Relaxed surfaces of ZnAl3Pd4 (P4/mmm)

Miller indices refer to the conventional cell with roughly a = 3.0 Å, c = 12.4 Å. A slab's termination, or an adsorbate's site, needn't be the most stable one. Unless it was free, the lattice is the bulk crystal's, which may come from another functional.

A (110) slab (15 Al, 20 Pd and 5 Zn atoms), relaxed in r2SCAN:
40
Lattice="4.3045 0 0 0 12.2019 0 0 0 22.889" pbc="T T F"
Zn 0 0 7.136
Al 0 3.042 7.108
Al 0 6.101 7.095
Al 0 9.16 7.108
Pd 2.152 1.604 7.245
Pd 2.152 4.588 7.23
Pd 2.152 7.614 7.23
Pd 2.152 10.597 7.245
Zn 2.152 0 9.277
Pd 0 1.581 9.345
Al 2.152 3.046 9.273
Pd 0 4.582 9.344
Al 2.152 6.101 9.252
Pd 0 7.62 9.344
Al 2.152 9.155 9.273
Pd 0 10.621 9.345
Zn 0 0 11.445
Pd 2.152 1.563 11.445
Al 0 3.038 11.445
Pd 2.152 4.585 11.445
Al 0 6.101 11.445
Pd 2.152 7.617 11.445
Al 0 9.164 11.445
Pd 2.152 10.639 11.445
Pd 0 1.581 13.544
Pd 0 4.582 13.545
Pd 0 7.62 13.545
Pd 0 10.621 13.544
Zn 2.152 0 13.612
Al 2.152 3.046 13.616
Al 2.152 6.101 13.637
Al 2.152 9.155 13.616
Pd 2.152 1.604 15.644
Pd 2.152 10.597 15.644
Pd 2.152 4.588 15.659
Pd 2.152 7.614 15.659
Zn 0 0 15.753
Al 0 3.042 15.781
Al 0 6.101 15.794
Al 0 9.16 15.781

A (104) slab (15 Al, 20 Pd and 5 Zn atoms), relaxed in r2SCAN:
40
Lattice="3.0438 0 0 0 17.2371 0 0 0 22.9584" pbc="T T F"
Zn 0 8.614 7.082
Al 0 12.96 7.134
Al 0 0.027 7.153
Al 0 4.338 7.173
Pd 1.522 2.166 7.275
Pd 1.522 6.435 7.263
Pd 1.522 10.844 7.252
Pd 1.522 15.111 7.272
Al 0 2.181 9.316
Zn 0 6.468 9.324
Pd 1.522 8.676 9.343
Al 0 10.806 9.264
Al 0 15.12 9.305
Pd 1.522 0.02 9.409
Pd 1.522 4.28 9.352
Pd 1.522 12.977 9.399
Al 0 8.627 11.427
Pd 1.522 10.786 11.441
Al 0 0.049 11.531
Pd 1.522 2.151 11.468
Zn 0 4.338 11.479
Pd 1.522 6.524 11.491
Al 0 12.956 11.479
Pd 1.522 15.126 11.518
Pd 1.522 8.655 13.55
Pd 1.522 0 13.615
Zn 0 2.207 13.635
Pd 1.522 4.395 13.607
Al 0 6.495 13.642
Pd 1.522 12.936 13.56
Al 0 10.793 13.653
Al 0 15.107 13.694
Pd 1.522 2.24 15.695
Pd 1.522 6.509 15.684
Pd 1.522 10.801 15.686
Pd 1.522 15.069 15.707
Al 0 4.337 15.785
Al 0 8.648 15.805
Al 0 12.952 15.824
Zn 0 0.061 15.876

A (001) slab (6 Al, 8 Pd and 2 Zn atoms), relaxed in r2SCAN:
16
Lattice="3.0438 0 0 0 6.0875 0 0 0 26.4819" pbc="T T F"
Zn 0 0 7.3
Pd 1.522 1.518 8.723
Pd 1.522 4.57 8.723
Al 0 3.044 10.117
Al 0 0 10.175
Pd 1.522 1.518 11.712
Pd 1.522 4.57 11.712
Al 0 0 13.25
Al 0 3.044 13.232
Pd 1.522 1.526 14.77
Pd 1.522 4.562 14.77
Al 0 3.044 16.307
Al 0 0 16.365
Pd 1.522 1.526 17.759
Pd 1.522 4.562 17.759
Zn 0 3.044 19.182

A (103) slab (30 Al, 40 Pd and 10 Zn atoms), relaxed in r2SCAN:
80
Lattice="3.0438 0 0 0 30.4805 0 0 0 26.4647" pbc="T T F"
Zn 0 30.062 7.216
Pd 1.522 28.029 7.5
Pd 1.522 12.891 7.596
Al 0 25.998 7.684
Al 0 10.932 7.876
Pd 1.522 23.933 8.098
Pd 1.522 8.851 8.257
Al 0 21.838 8.324
Al 0 6.751 8.41
Pd 1.522 4.678 8.809
Pd 1.522 19.77 8.775
Al 0 2.584 8.889
Al 0 17.669 8.92
Pd 1.522 0.512 9.112
Pd 1.522 15.62 9.243
Zn 0 28.621 9.514
Zn 0 13.481 9.554
Pd 1.522 26.399 9.846
Pd 1.522 11.267 10.023
Al 0 24.308 10.107
Al 0 9.168 10.273
Pd 1.522 22.184 10.562
Pd 1.522 7.024 10.664
Al 0 4.896 10.84
Al 0 20.067 10.802
Pd 1.522 2.746 11.139
Pd 1.522 17.947 11.164
Al 0 0.603 11.254
Al 0 15.791 11.306
Pd 1.522 29.015 11.59
Pd 1.522 13.712 11.749
Zn 0 26.838 11.955
Zn 0 11.576 12.142
Pd 1.522 24.656 12.186
Pd 1.522 9.405 12.369
Al 0 22.59 12.647
Al 0 7.348 12.776
Pd 1.522 5.202 13.003
Pd 1.522 20.454 12.975
Al 0 3.061 13.232
Al 0 18.301 13.232
Pd 1.522 0.92 13.461
Pd 1.522 16.148 13.489
Al 0 29.255 13.689
Al 0 14.013 13.818
Pd 1.522 27.197 14.095
Pd 1.522 11.946 14.279
Zn 0 25.027 14.323
Zn 0 9.764 14.51
Pd 1.522 22.89 14.715
Pd 1.522 7.587 14.874
Al 0 5.519 15.211
Al 0 20.811 15.159
Pd 1.522 3.376 15.325
Pd 1.522 18.656 15.301
Al 0 1.226 15.624
Al 0 16.535 15.663
Pd 1.522 29.578 15.801
Pd 1.522 14.419 15.902
Al 0 27.434 16.192
Al 0 12.295 16.358
Pd 1.522 25.336 16.442
Pd 1.522 10.203 16.618
Zn 0 23.121 16.91
Zn 0 7.982 16.95
Pd 1.522 20.982 17.222
Pd 1.522 5.61 17.353
Al 0 18.933 17.545
Al 0 3.538 17.576
Pd 1.522 1.444 17.655
Pd 1.522 16.832 17.69
Al 0 14.764 18.141
Al 0 29.852 18.054
Pd 1.522 27.752 18.208
Pd 1.522 12.669 18.367
Al 0 25.67 18.589
Al 0 10.605 18.781
Pd 1.522 23.711 18.869
Pd 1.522 8.573 18.965
Zn 0 6.54 19.249

A (111) slab (30 Al, 40 Pd and 10 Zn atoms), relaxed in r2SCAN:
80
Lattice="4.3045 0 0 0 24.7805 0 0 0 24.8777" pbc="T T F"
Zn 0 0.099 7.369
Pd 2.152 1.654 7.592
Al 0 3.087 7.649
Pd 0 14.114 7.623
Al 2.152 15.44 7.719
Pd 2.152 4.532 8.034
Al 0 6.019 8.148
Pd 0 16.975 8.067
Al 2.152 18.433 8.179
Pd 2.152 7.469 8.541
Pd 0 19.885 8.569
Al 0 9.002 8.7
Al 2.152 21.398 8.698
Pd 2.152 10.39 9.044
Pd 0 22.797 8.998
Zn 0 11.951 9.069
Zn 2.152 24.314 9.137
Pd 2.152 13.472 9.506
Pd 0 1.169 9.641
Al 2.152 2.65 9.827
Al 0 15.021 9.817
Pd 0 4.112 10.131
Pd 2.152 16.534 10.14
Al 2.152 5.637 10.293
Al 0 18.056 10.317
Pd 0 7.127 10.63
Pd 2.152 19.552 10.684
Al 2.152 8.659 10.828
Al 0 21.057 10.863
Pd 0 10.121 11.127
Pd 2.152 22.493 11.149
Zn 2.152 11.618 11.35
Zn 0 23.996 11.359
Pd 2.152 0.772 11.636
Pd 0 13.152 11.621
Al 2.152 14.576 11.846
Al 0 2.219 11.948
Pd 2.152 3.766 12.198
Pd 0 16.144 12.17
Al 0 5.26 12.439
Al 2.152 17.651 12.439
Pd 2.152 6.755 12.679
Pd 0 19.158 12.708
Al 0 8.302 12.929
Al 2.152 20.726 13.032
Pd 2.152 9.749 13.242
Pd 0 22.149 13.256
Zn 0 11.305 13.519
Zn 2.152 23.683 13.528
Pd 2.152 12.808 13.729
Pd 0 0.4 13.75
Al 2.152 1.862 14.05
Al 0 14.245 14.015
Pd 0 3.394 14.248
Pd 2.152 15.75 14.193
Al 2.152 4.883 14.585
Al 0 17.246 14.561
Pd 0 6.409 14.746
Pd 2.152 18.767 14.737
Al 2.152 7.871 15.051
Al 0 20.28 15.061
Pd 0 9.352 15.237
Pd 2.152 21.829 15.371
Zn 2.152 10.988 15.74
Pd 2.152 0.131 15.833
Zn 0 23.35 15.808
Pd 0 12.504 15.88
Al 0 1.519 16.178
Al 2.152 13.903 16.18
Pd 2.152 3.052 16.336
Pd 0 15.416 16.309
Al 0 4.502 16.73
Al 2.152 16.868 16.699
Pd 2.152 5.989 16.844
Pd 0 18.327 16.811
Al 0 7.434 17.229
Al 2.152 19.861 17.159
Pd 2.152 8.867 17.286
Pd 0 21.187 17.255
Zn 0 10.422 17.509
